Relaxed structures: Zn on In2AsP(001)

The contact is strained to fit the semiconductor's face, in one or more orientations, and the learned potential PET-MAD chose the terminations. DFT then relaxed each cell, with the semiconductor's middle held.

A periodic cell with two interfaces (As25In45P25Zn74), relaxed in r2SCAN:
169
Lattice="-8.4947 4.2479 0 -4.2473 -8.4958 0 -2.8663 4.1136 41.215" pbc="T T T"
As -10.618 -4.248 1.5
As -6.371 -4.248 1.5
As -10.618 0 1.5
As -6.371 0 1.5
As -2.124 0 1.5
In -6.371 -6.372 3.049
In -10.618 -2.124 3.049
In -6.371 -2.124 3.049
In -2.124 -2.124 3.049
In -6.371 2.124 3.049
P -4.247 -6.372 4.501
P -8.495 -2.124 4.501
P -4.247 -2.124 4.501
P -8.495 2.124 4.501
P -4.247 2.124 4.501
In -8.495 -4.248 5.954
In -4.247 -4.248 5.954
In -8.495 0 5.954
In -4.247 0 5.954
In -8.495 4.248 5.954
As -10.618 -4.248 7.501
As -6.371 -4.248 7.501
As -10.618 0 7.501
As -6.371 0 7.501
As -2.124 0 7.501
In -6.383 -6.374 9.05
In -10.629 -2.13 9.043
In -6.374 -2.123 9.055
In -10.63 2.128 9.051
In -6.378 2.123 9.062
P -12.749 -2.166 10.489
P -8.513 -2.131 10.498
P -4.253 -2.124 10.509
P -4.248 2.111 10.512
P -8.516 2.164 10.508
In -4.256 -4.288 11.899
In -8.511 0.02 11.904
In -8.548 -4.253 11.956
In -4.205 -0.011 11.989
In -8.503 4.262 12.033
As -6.415 0.007 13.467
As -6.371 -4.295 13.556
As -10.605 -4.245 13.601
As -10.642 -0.031 13.579
As -2.13 0.001 13.613
Zn -6.218 -2.098 14.658
Zn -6.433 2.095 14.715
Zn -10.507 -2.143 14.84
Zn -2.409 2.105 14.831
Zn -10.657 2.148 14.863
Zn -4.211 -3.781 15.117
Zn -6.647 -0.006 16.428
Zn -4.61 -1.655 16.642
Zn -8.622 1.706 16.833
Zn -7.815 -5.085 16.865
Zn -4.135 0.868 16.917
Zn -9.171 -0.814 16.981
Zn -9.77 -3.384 17.079
Zn -7.247 -2.541 17.119
Zn -11.825 -1.694 17.065
Zn -6.081 2.572 17.146
Zn -8.091 4.256 17.12
Zn -1.596 1.697 17.231
Zn -10.602 3.42 17.169
Zn -11.175 0.856 17.264
Zn -5.314 -4.272 17.35
Zn -7.176 1.427 19.314
Zn -4.606 2.277 19.329
Zn -5.735 -2.764 19.382
Zn -10.265 -1.948 19.433
Zn -7.712 -1.098 19.38
Zn -5.201 -0.256 19.367
Zn -9.668 0.584 19.424
Zn -2.668 0.586 19.401
Zn -11.711 2.302 19.416
Zn -6.58 4.002 19.397
Zn -6.331 -5.363 19.492
Zn -8.297 -3.641 19.491
Zn -12.794 -2.795 19.47
Zn -12.246 -0.235 19.522
Zn -9.15 3.154 19.479
Zn -6.679 -0.002 21.632
Zn -6.117 2.538 21.635
Zn -7.789 -5.087 21.715
Zn -11.759 -1.672 21.739
Zn -4.707 -1.695 21.694
Zn -9.23 -0.843 21.716
Zn -4.175 0.832 21.696
Zn -8.727 1.713 21.688
Zn -10.07 5.952 21.721
Zn -5.253 -4.238 21.838
Zn -9.778 -3.386 21.769
Zn -7.238 -2.52 21.781
Zn -11.219 0.874 21.782
Zn -10.706 3.394 21.779
Zn -8.105 4.23 21.774
Zn -7.26 1.394 23.802
Zn -2.63 0.616 23.934
Zn -4.559 2.232 23.859
Zn -6.539 3.962 23.932
Zn -5.747 -2.743 24.045
Zn -7.823 -1.099 24.043
Zn -8.567 5.725 23.956
Zn -8.274 -3.627 24.14
Zn -10.292 -1.929 24.074
Zn -9.222 3.145 24.133
Zn -6.258 -5.314 24.181
Zn -9.791 0.627 24.159
Zn -12.267 -0.215 24.259
Zn -11.781 2.389 24.298
Zn -5.51 -0.232 24.74
Zn -6.017 2.215 25.973
Zn -7.86 4.178 26.086
Zn -3.831 3.434 26.202
Zn -3.94 0.767 26.273
Zn -13.259 -2.013 26.387
Zn -9.085 -2.621 26.454
Zn -9.56 2.224 26.513
Zn -5.017 -1.73 26.689
P -11.173 -2.326 27.555
P -7.094 -2.198 27.639
P -11.5 1.961 27.702
P -2.456 2.009 27.682
P -7.512 2.061 27.703
In -11.337 -0.182 29.11
In -7.149 -0.121 29.127
In -7.06 -4.287 29.161
In -11.314 4.064 29.198
In -7.114 4.149 29.196
As -13.443 -0.137 30.711
As -9.245 -0.143 30.718
As -4.999 -0.091 30.681
As -4.959 4.1 30.692
As -9.218 4.128 30.764
In -4.984 -2.232 32.235
In -9.237 -2.268 32.253
In -9.239 1.974 32.266
In -4.986 1.993 32.262
In -9.244 6.26 32.277
P -11.361 -2.258 33.714
P -7.114 -2.258 33.714
P -11.361 1.99 33.714
P -7.114 1.99 33.714
P -11.361 6.238 33.714
In -7.114 -4.382 35.167
In -11.361 -0.134 35.167
In -7.114 -0.134 35.167
In -11.361 4.114 35.167
In -7.114 4.114 35.167
As -13.485 -0.134 36.714
As -9.237 -0.134 36.714
As -4.99 -0.134 36.714
As -9.237 4.114 36.714
As -4.99 4.114 36.714
In -9.237 -2.258 38.263
In -13.485 1.99 38.263
In -9.237 1.99 38.263
In -4.99 1.99 38.263
In -9.237 6.238 38.263
P -11.361 -2.258 39.715
P -7.114 -2.258 39.715
P -11.361 1.99 39.715
P -7.114 1.99 39.715
P -11.361 6.238 39.715
In -7.114 -4.382 41.168
In -11.361 -0.134 41.168
In -7.114 -0.134 41.168
In -11.361 4.114 41.168
In -7.114 4.114 41.168

A periodic cell with two interfaces (As30In54P30Zn121), relaxed in r2SCAN:
235
Lattice="0 8.4958 0 -12.742 0 0 0.3742 -2.6502 45.9628" pbc="T T T"
As -10.618 0 1.5
As -6.371 0 1.5
As -2.124 0 1.5
As -10.618 4.248 1.5
As -6.371 4.248 1.5
As -2.124 4.248 1.5
In -10.618 2.124 3.048
In -6.371 2.124 3.048
In -2.124 2.124 3.048
In -10.618 6.372 3.048
In -6.371 6.372 3.048
In -2.124 6.372 3.048
P -8.495 2.124 4.501
P -4.247 2.124 4.501
P 0 2.124 4.501
P -8.495 6.372 4.501
P -4.247 6.372 4.501
P 0 6.372 4.501
In -8.495 0 5.954
In -4.247 0 5.954
In 0 0 5.954
In -8.495 4.248 5.954
In -4.247 4.248 5.954
In 0 4.248 5.954
As -10.618 0 7.501
As -6.371 0 7.501
As -2.124 0 7.501
As -10.618 4.248 7.501
As -6.371 4.248 7.501
As -2.124 4.248 7.501
In -6.406 2.122 9.038
In -2.094 2.122 9.039
In -6.406 6.37 9.039
In -2.096 6.37 9.04
In -10.624 2.127 9.05
In -10.622 6.376 9.051
P -4.25 2.064 10.434
P -4.252 6.308 10.437
P 0.012 2.145 10.53
P -8.514 2.151 10.522
P -8.513 6.4 10.525
P 0.012 6.394 10.527
In -4.253 -0.073 11.855
In -4.259 4.172 11.864
In -8.497 0.033 11.986
In -0.013 0.024 11.991
In -8.501 4.278 11.985
In -0.005 4.275 11.99
As -6.326 0.04 13.472
As -2.185 0.015 13.477
As -6.334 4.285 13.482
As -2.182 4.272 13.476
As -10.624 -0.084 13.611
As -10.62 4.175 13.604
Zn -5.616 2.096 14.685
Zn -2.874 2.075 14.7
Zn -5.634 6.346 14.687
Zn -2.866 6.325 14.719
Zn -10.642 2.001 15.017
Zn -10.634 6.228 15.054
Zn -6.82 -0.178 15.957
Zn -1.697 -0.188 15.967
Zn -6.823 4.056 15.971
Zn -1.684 4.051 15.95
Zn -11.92 -0.2 16.115
Zn -9.33 -0.199 16.101
Zn -11.918 4.043 16.143
Zn -9.331 4.041 16.136
Zn -4.268 -0.886 16.437
Zn -4.247 3.358 16.443
Zn -8.091 6.192 16.639
Zn -0.423 6.191 16.619
Zn -8.092 1.929 16.703
Zn -0.429 1.933 16.67
Zn -2.922 5.447 17.626
Zn -5.547 1.157 17.668
Zn -2.935 1.166 17.671
Zn -5.548 5.397 17.67
Zn -10.618 1.194 17.871
Zn -10.621 5.446 17.924
Zn -6.684 -0.995 18.717
Zn -1.8 -0.979 18.749
Zn -6.682 3.266 18.722
Zn -1.819 3.304 18.688
Zn -11.861 -0.958 18.809
Zn -9.352 -0.978 18.813
Zn -11.857 3.237 18.797
Zn -9.357 3.231 18.805
Zn -4.242 7.129 19.049
Zn -4.244 2.898 19.063
Zn -8.018 5.383 19.224
Zn -0.439 5.398 19.19
Zn -7.964 1.139 19.299
Zn -0.517 1.171 19.262
Zn -0.439 3.561 21.044
Zn -8.057 -0.686 21.14
Zn -0.42 -0.677 21.104
Zn -5.506 -0.591 21.079
Zn -2.982 -0.599 21.095
Zn -10.609 3.582 21.092
Zn -8.062 3.557 21.096
Zn -5.504 3.633 21.122
Zn -2.967 3.627 21.139
Zn -10.616 -0.654 21.154
Zn -11.887 1.441 21.881
Zn -6.777 1.487 21.941
Zn -11.892 5.719 21.858
Zn -9.363 5.729 21.938
Zn -6.776 5.715 21.891
Zn -1.695 5.734 21.923
Zn -9.364 1.435 21.958
Zn -4.236 1.5 22.04
Zn -1.69 1.47 21.969
Zn -4.24 5.729 22.005
Zn -6.784 -0.66 23.648
Zn -1.565 -0.656 23.64
Zn -11.897 3.607 23.615
Zn -9.278 3.603 23.622
Zn -4.193 -0.656 23.695
Zn -6.731 3.596 23.739
Zn -9.443 -0.646 23.808
Zn -1.727 3.601 23.755
Zn -4.228 3.588 23.918
Zn -8.034 1.448 24.497
Zn -10.589 1.54 24.503
Zn -0.423 1.501 24.47
Zn -10.591 5.685 24.5
Zn -8.035 5.736 24.494
Zn -0.422 5.701 24.477
Zn -5.502 5.754 24.536
Zn -5.502 1.421 24.551
Zn -2.935 1.419 24.582
Zn -2.933 5.758 24.569
Zn -11.885 -0.646 25.036
Zn -10.57 3.616 26.34
Zn -11.893 1.44 26.804
Zn -9.298 1.444 26.848
Zn -6.747 1.461 26.824
Zn -4.219 1.554 26.827
Zn -4.22 5.691 26.812
Zn -11.886 5.781 26.832
Zn -9.301 5.811 26.85
Zn -6.746 5.811 26.814
Zn -1.683 1.529 26.876
Zn -1.683 5.682 26.873
Zn -8.05 3.629 27.413
Zn -2.93 -0.641 27.542
Zn -0.297 3.6 27.625
Zn -10.599 -0.624 27.662
Zn -5.457 -0.617 27.697
Zn -5.522 3.626 27.719
Zn -0.447 -0.638 27.817
Zn -8.001 -0.612 27.898
Zn -2.936 3.624 27.898
Zn -8.043 1.508 29.32
Zn -8.035 5.758 29.304
Zn -10.617 1.429 29.424
Zn -2.925 1.527 29.421
Zn -0.456 1.484 29.399
Zn -10.6 5.827 29.449
Zn -2.902 5.762 29.447
Zn -0.432 5.758 29.375
Zn -5.552 1.463 29.494
Zn -9.413 3.627 29.531
Zn -5.535 5.806 29.481
Zn -4.14 -0.622 30.012
Zn -11.937 3.609 30.038
Zn -11.81 -0.626 30.262
Zn -9.174 -0.614 30.295
Zn -6.894 3.649 30.289
Zn -4.336 3.633 30.254
Zn -1.559 4.081 31.146
Zn -1.91 -0.221 31.199
Zn -6.035 -0.422 31.606
Zn -10.212 3.778 31.987
P -8.143 -0.528 32.404
P 0.066 -0.512 32.407
P -8.009 3.718 32.425
P -3.521 3.753 32.418
P -3.897 -0.498 32.55
P -12.394 3.732 32.578
In -12.396 1.53 33.919
In -8.102 1.581 33.879
In -3.808 1.688 33.909
In -3.847 5.814 33.897
In -12.426 5.942 33.933
In -8.082 5.867 33.878
As -10.236 1.59 35.435
As -5.971 1.617 35.434
As -10.239 5.865 35.42
As -1.736 1.592 35.513
As -5.978 5.841 35.452
As -1.77 5.846 35.51
In -10.239 -0.527 37
In -5.987 -0.515 36.988
In -1.754 -0.53 37.033
In -10.25 3.731 36.98
In -6 3.722 37.005
In -1.746 3.72 37.029
P -12.368 -0.526 38.462
P -8.121 -0.526 38.462
P -3.873 -0.526 38.462
P -12.368 3.722 38.462
P -8.121 3.722 38.462
P -3.873 3.722 38.462
In -12.368 1.598 39.915
In -8.121 1.598 39.915
In -3.873 1.598 39.915
In -12.368 5.846 39.915
In -8.121 5.846 39.915
In -3.873 5.846 39.915
As -10.244 1.598 41.462
As -5.997 1.598 41.462
As -1.75 1.598 41.462
As -10.244 5.846 41.462
As -5.997 5.846 41.462
As -1.75 5.846 41.462
In -10.244 -0.526 43.01
In -5.997 -0.526 43.01
In -1.75 -0.526 43.01
In -10.244 3.722 43.01
In -5.997 3.722 43.01
In -1.75 3.722 43.01
P -12.368 -0.526 44.463
P -8.121 -0.526 44.463
P -3.873 -0.526 44.463
P -12.368 3.722 44.463
P -8.121 3.722 44.463
P -3.873 3.722 44.463
In -8.121 1.598 45.916
In -3.873 1.598 45.916
In 0.374 1.598 45.916
In -8.121 5.846 45.916
In -3.873 5.846 45.916
In 0.374 5.846 45.916

A periodic cell with two interfaces (As30In54P30Zn86), relaxed in r2SCAN:
200
Lattice="4.2473 8.4958 0 -8.4947 8.4958 0 3.5775 1.6691 40.812" pbc="T T T"
As -2.124 4.248 1.5
As 2.124 4.248 1.5
As -6.371 8.496 1.5
As -2.124 8.496 1.5
As 2.124 8.496 1.5
As -2.124 12.744 1.5
In -2.124 6.372 3.049
In 2.124 6.372 3.049
In -6.371 10.62 3.049
In -2.124 10.62 3.049
In 2.124 10.62 3.049
In -2.124 14.868 3.049
P 0 2.124 4.501
P -4.247 6.372 4.501
P 0 6.372 4.501
P -4.247 10.62 4.501
P 0 10.62 4.501
P -4.247 14.868 4.501
In 0 4.248 5.954
In -4.247 8.496 5.954
In 0 8.496 5.954
In 4.247 8.496 5.954
In -4.247 12.744 5.954
In 0 12.744 5.954
As -2.124 4.248 7.501
As 2.124 4.248 7.501
As -6.371 8.496 7.501
As -2.124 8.496 7.501
As 2.124 8.496 7.501
As -2.124 12.744 7.501
In -6.377 10.617 9.05
In -2.118 6.372 9.058
In 2.105 6.373 9.051
In -2.101 10.616 9.053
In 2.119 10.619 9.055
In -2.107 14.869 9.052
P -0.004 2.126 10.507
P -4.234 6.364 10.517
P -0.004 6.381 10.533
P -4.238 10.561 10.467
P 0.012 10.6 10.531
P -4.251 14.896 10.461
In -4.237 12.727 11.811
In -0.099 4.245 11.962
In -4.202 8.477 12.001
In -0.002 8.491 12.03
In 4.212 8.497 11.966
In 0.101 12.734 11.964
As 2.169 4.176 13.469
As -6.384 8.485 13.492
As -2.147 12.786 13.463
As 2.145 8.406 13.593
As -2.12 8.562 13.617
As -2.117 4.232 13.672
Zn -2.368 14.879 14.707
Zn 2.306 6.252 14.785
Zn -2.106 6.436 14.816
Zn 2.168 10.515 14.808
Zn -6.33 10.573 14.754
Zn -2.259 10.734 14.789
Zn -4.287 12.707 15.135
Zn -2.212 16.979 16.491
Zn -4.546 10.427 16.68
Zn -4.097 14.946 16.698
Zn 0.833 2.5 16.931
Zn -0.155 5.037 16.895
Zn -3.748 7.944 16.92
Zn 3.43 8.975 16.871
Zn -0.174 11.919 16.916
Zn 2.403 4.585 17.007
Zn -1.038 7.464 17.027
Zn 0.728 9.477 17.005
Zn -1.152 14.417 16.988
Zn -2.783 5.443 17.079
Zn 1.575 7.053 17.051
Zn -1.882 9.863 17.13
Zn 2.454 11.474 17.132
Zn -2.747 12.356 17.116
Zn 4.771 7.912 19.003
Zn -6.257 9.902 19.074
Zn -4.583 11.933 19.089
Zn 1.204 3.902 19.233
Zn 3.019 5.955 19.181
Zn 2.016 8.432 19.232
Zn -3.561 9.472 19.156
Zn -2.776 13.949 19.156
Zn -1.024 15.914 19.183
Zn -1.527 4.444 19.287
Zn 0.244 6.414 19.285
Zn -2.546 6.946 19.28
Zn -0.729 8.913 19.306
Zn 3.769 10.409 19.257
Zn 0.994 10.905 19.316
Zn -1.704 11.39 19.304
Zn -0.025 13.421 19.288
Zn 2.74 4.414 21.343
Zn -2.236 16.923 21.296
Zn 4.561 6.41 21.381
Zn -1.065 7.462 21.447
Zn -3.833 7.962 21.412
Zn 3.552 8.889 21.35
Zn -2.149 9.984 21.411
Zn -4.802 10.44 21.364
Zn -3.025 12.455 21.371
Zn 1.068 2.352 21.469
Zn -0.041 4.954 21.452
Zn 1.725 6.893 21.458
Zn 0.786 9.437 21.492
Zn 2.439 11.474 21.485
Zn -0.312 11.941 21.512
Zn 1.422 13.982 21.484
Zn -1.271 14.458 21.488
Zn 1.19 3.89 23.497
Zn 3.119 5.861 23.501
Zn 4.886 7.912 23.494
Zn 2.116 8.354 23.54
Zn -0.985 9.019 23.503
Zn 3.692 10.422 23.5
Zn -4.409 11.873 23.585
Zn 0.076 6.67 23.715
Zn -3.563 9.45 23.706
Zn 2.658 12.965 23.748
Zn -2.57 6.922 23.75
Zn 0.9 10.921 23.778
Zn -1.777 11.388 23.807
Zn 0.052 13.403 23.806
Zn -2.52 13.857 23.791
Zn -6.137 9.909 23.95
Zn -0.915 15.898 23.853
Zn 2.543 4.397 25.564
Zn 0.126 5.113 25.648
Zn 4.521 6.296 25.595
Zn 0.392 9.155 25.583
Zn 1.897 6.931 25.729
Zn 2.821 9.655 25.718
Zn 4.947 11.062 25.677
Zn -2.987 8.11 26.054
Zn 5.758 8.637 26.093
Zn -2.645 12.56 26.104
Zn 1.257 11.753 26.209
P -0.947 8.204 27.224
P 3.339 12.193 27.249
P -0.752 16.564 27.216
P 3.657 7.915 27.252
P -4.637 12.29 27.327
P -0.682 12.342 27.295
In -0.668 5.994 28.614
In -4.888 10.13 28.707
In -0.656 14.462 28.707
In -0.815 10.248 28.766
In 3.638 5.815 28.874
In 3.571 10.124 28.867
As 1.419 5.93 30.259
As 1.37 10.154 30.288
As 5.742 10.182 30.306
As 1.485 14.436 30.255
As -2.859 10.186 30.38
As -2.721 14.447 30.357
In 1.445 3.82 31.85
In 1.457 12.306 31.824
In -2.792 8.025 31.855
In 1.448 8.04 31.85
In 5.705 8.07 31.876
In -2.794 12.317 31.88
P 3.577 3.793 33.311
P -0.67 8.041 33.311
P 3.577 8.041 33.311
P -0.67 12.289 33.311
P 3.577 12.289 33.311
P -0.67 16.537 33.311
In -0.67 5.917 34.764
In 3.577 5.917 34.764
In -4.917 10.165 34.764
In -0.67 10.165 34.764
In 3.577 10.165 34.764
In -0.67 14.413 34.764
As 1.454 5.917 36.311
As -2.794 10.165 36.311
As 1.454 10.165 36.311
As 5.701 10.165 36.311
As -2.794 14.413 36.311
As 1.454 14.413 36.311
In 1.454 3.793 37.86
In -2.794 8.041 37.86
In 1.454 8.041 37.86
In 5.701 8.041 37.86
In -2.794 12.289 37.86
In 1.454 12.289 37.86
P 3.577 3.793 39.312
P -0.67 8.041 39.312
P 3.577 8.041 39.312
P -0.67 12.289 39.312
P 3.577 12.289 39.312
P -0.67 16.537 39.312
In -0.67 5.917 40.765
In 3.577 5.917 40.765
In -4.917 10.165 40.765
In -0.67 10.165 40.765
In 3.577 10.165 40.765
In -0.67 14.413 40.765
